Relaxed structures: Fm-3m TaN(100) on Fm-3m ScAs(100)

8 cells of TaN(100) on 5 of ScAs(100), with [010] along [01-3]; the film is strained by −1.5% and −1.5% in the plane and +1.0% along its normal. The learned potential PET-MAD placed the film on the substrate, for up to three pairs of terminations. DFT then relaxed up to 6 Å on each side of the interface, with the rest of the substrate held and the rest of the film rigid, and the same atoms of each slab alone.

The interface (25 As, 48 N, 25 Sc and 48 Ta atoms), relaxed in r2SCAN+rVV10:
146
Lattice="3.868 7.7361 0 -7.7361 3.868 0 0 0 38.4" pbc="T T F"
As -1.932 1.936 6.679
As -5.8 5.804 6.679
As -1.932 5.804 6.679
As 1.936 5.804 6.679
As -1.932 9.672 6.679
Sc -0.002 0.005 6.859
Sc -3.87 3.873 6.859
Sc -0.002 3.873 6.859
Sc -3.87 7.741 6.859
Sc -0.002 7.741 6.859
As -0.001 0.001 9.498
Sc -1.934 1.936 9.477
As -3.869 3.869 9.498
As -0.001 3.869 9.498
Sc -5.802 5.804 9.477
Sc -1.934 5.804 9.477
Sc 1.934 5.804 9.477
As -3.869 7.737 9.498
As -0.001 7.737 9.498
Sc -1.934 9.672 9.477
Sc 0 0 12.216
As -1.934 1.934 12.216
Sc -3.868 3.868 12.216
Sc 0 3.868 12.216
As -5.802 5.802 12.216
As -1.934 5.802 12.216
As 1.934 5.802 12.216
Sc -3.868 7.736 12.216
Sc 0 7.736 12.216
As -1.934 9.67 12.216
Sc -1.898 1.918 14.912
As -3.869 3.868 14.922
Sc -5.839 5.818 14.914
Sc -1.949 5.788 14.921
Sc 1.933 5.804 14.926
As -0.004 7.722 14.931
As -3.865 7.751 14.925
Sc -1.918 9.684 14.921
As -0.014 3.887 14.987
As -3.853 11.587 14.989
Sc -3.867 3.864 17.524
Sc 0.04 7.656 17.528
Sc -3.904 7.819 17.513
As -1.935 1.831 17.658
Sc -0.141 3.819 17.74
Sc -7.6 3.933 17.744
As -5.801 5.914 17.669
As -2.092 5.811 17.821
As 1.936 5.804 17.848
As -1.78 9.661 17.829
N -0.406 3.48 19.993
N -7.372 4.285 19.998
Ta -1.49 1.523 20.315
N -3.389 2.545 20.34
Ta -6.296 6.247 20.32
N 1.317 7.427 20.316
N -5.236 8.081 20.346
Ta -5.434 3.316 20.442
Ta -2.329 4.46 20.442
N -4.383 5.242 20.378
Ta 0.6 5.397 20.424
N -1.279 6.379 20.449
Ta -4.519 10.115 20.421
Ta -3.276 7.082 20.544
Ta -0.635 8.44 20.526
N -2.639 9.143 20.45
Ta -0.459 3.365 22.307
Ta -7.331 4.409 22.306
Ta 1.51 7.266 22.443
Ta -3.453 2.404 22.486
Ta -4.317 5.376 22.512
Ta -1.576 6.305 22.542
Ta -5.429 8.258 22.457
Ta -2.341 9.209 22.539
N -1.498 1.494 22.72
N -5.355 3.482 22.699
N -2.425 4.293 22.702
N 0.391 5.359 22.716
N -6.28 6.284 22.701
N -4.307 10.155 22.714
N -3.479 7.375 22.773
N -0.439 8.148 22.769
N -0.461 3.392 24.616
N -7.311 4.386 24.619
N -3.449 2.446 24.735
N -4.322 5.332 24.745
N 1.493 7.254 24.702
N -5.402 8.261 24.71
N -1.538 6.329 24.767
N -2.368 9.188 24.763
Ta -1.483 1.511 24.994
Ta -5.396 3.448 24.993
Ta -2.373 4.327 24.996
Ta 0.416 5.362 24.989
Ta -6.288 6.268 24.995
Ta -3.481 7.334 25.013
Ta -0.421 8.187 25.014
Ta -4.321 10.155 24.991
Ta -3.423 2.438 26.965
Ta -0.522 3.405 26.965
Ta -7.291 4.372 26.965
Ta -4.39 5.339 26.965
Ta -1.489 6.306 26.965
Ta 1.412 7.273 26.965
Ta -5.357 8.24 26.965
Ta -2.456 9.207 26.965
N -1.493 1.47 27.217
N -5.361 3.404 27.217
N -2.46 4.371 27.217
N 0.441 5.338 27.217
N -6.328 6.305 27.217
N -3.427 7.272 27.217
N -0.526 8.239 27.217
N -4.394 10.173 27.217
N -3.39 2.45 29.21
N -0.489 3.417 29.21
N -7.258 4.384 29.21
N -4.357 5.351 29.21
N -1.456 6.319 29.21
N 1.445 7.285 29.21
N -5.324 8.252 29.21
N -2.423 9.22 29.21
Ta -1.455 1.481 29.474
Ta -5.323 3.415 29.474
Ta -2.422 4.382 29.474
Ta 0.479 5.349 29.474
Ta -6.29 6.316 29.474
Ta -3.389 7.283 29.474
Ta -0.488 8.25 29.474
Ta -4.356 10.184 29.474
Ta -3.403 2.431 31.408
Ta -0.502 3.398 31.408
Ta -7.271 4.365 31.408
Ta -4.37 5.332 31.408
Ta -1.469 6.299 31.408
Ta 1.432 7.266 31.408
Ta -5.337 8.233 31.408
Ta -2.436 9.2 31.408
N -1.469 1.466 31.782
N -5.337 3.4 31.782
N -2.436 4.367 31.782
N 0.465 5.334 31.782
N -6.304 6.301 31.782
N -3.403 7.268 31.782
N -0.502 8.235 31.782
N -4.37 10.169 31.782

The strained slab of Fm-3m TaN(100) alone (48 N and 48 Ta atoms), relaxed in r2SCAN+rVV10:
96
Lattice="3.868 7.7361 0 -7.7361 3.868 0 0 0 25.6" pbc="T T F"
N -3.4 2.447 6.984
N -0.498 3.413 6.984
N -7.268 4.381 6.984
N -4.366 5.347 6.984
N -1.466 6.315 6.984
N 1.436 7.281 6.984
N -5.334 8.249 6.985
N -2.432 9.215 6.984
Ta -1.462 1.477 7.402
Ta -5.33 3.411 7.403
Ta -2.434 4.381 7.401
Ta 0.472 5.345 7.403
Ta -6.303 6.316 7.401
Ta -3.396 7.279 7.402
Ta -0.501 8.25 7.401
Ta -4.368 10.184 7.401
Ta -3.46 2.476 9.304
Ta -0.444 3.386 9.305
Ta -7.328 4.41 9.304
Ta -4.312 5.32 9.305
Ta -1.526 6.344 9.304
Ta 1.49 7.254 9.305
Ta -5.394 8.278 9.304
Ta -2.378 9.188 9.305
N -2.38 4.353 9.55
N -6.247 6.288 9.55
N -0.446 8.222 9.55
N -4.314 10.155 9.55
N -1.523 1.508 9.552
N -5.391 3.443 9.552
N 0.411 5.377 9.552
N -3.457 7.311 9.552
N -3.439 2.469 11.533
N -0.455 3.395 11.531
N -7.307 4.403 11.533
N -4.323 5.33 11.531
N -1.505 6.337 11.533
N 1.479 7.263 11.531
N -5.373 8.271 11.533
N -2.389 9.197 11.531
Ta -1.511 1.507 11.844
Ta -5.379 3.441 11.844
Ta -2.38 4.358 11.846
Ta 0.423 5.375 11.844
Ta -6.248 6.292 11.847
Ta -3.445 7.309 11.844
Ta -0.446 8.226 11.847
Ta -4.314 10.16 11.847
Ta -3.422 2.445 13.794
Ta -0.521 3.412 13.794
Ta -7.29 4.379 13.794
Ta -4.389 5.346 13.794
Ta -1.488 6.313 13.794
Ta 1.413 7.28 13.794
Ta -5.356 8.247 13.794
Ta -2.455 9.214 13.794
N -1.492 1.477 14.046
N -5.36 3.411 14.046
N -2.459 4.378 14.046
N 0.442 5.345 14.046
N -6.327 6.312 14.046
N -3.426 7.279 14.046
N -0.525 8.246 14.046
N -4.393 10.18 14.046
N -3.389 2.457 16.039
N -0.488 3.424 16.039
N -7.257 4.391 16.039
N -4.356 5.358 16.039
N -1.455 6.325 16.039
N 1.446 7.293 16.039
N -5.323 8.259 16.039
N -2.422 9.226 16.039
Ta -1.454 1.488 16.304
Ta -5.322 3.422 16.304
Ta -2.421 4.389 16.304
Ta 0.48 5.356 16.304
Ta -6.289 6.323 16.304
Ta -3.388 7.29 16.304
Ta -0.487 8.257 16.304
Ta -4.355 10.191 16.304
Ta -3.402 2.438 18.237
Ta -0.501 3.405 18.237
Ta -7.27 4.372 18.237
Ta -4.369 5.339 18.237
Ta -1.468 6.306 18.237
Ta 1.433 7.273 18.237
Ta -5.336 8.24 18.237
Ta -2.435 9.207 18.237
N -1.468 1.473 18.611
N -5.336 3.407 18.611
N -2.435 4.374 18.611
N 0.466 5.341 18.611
N -6.303 6.308 18.611
N -3.402 7.275 18.611
N -0.501 8.242 18.611
N -4.369 10.176 18.611
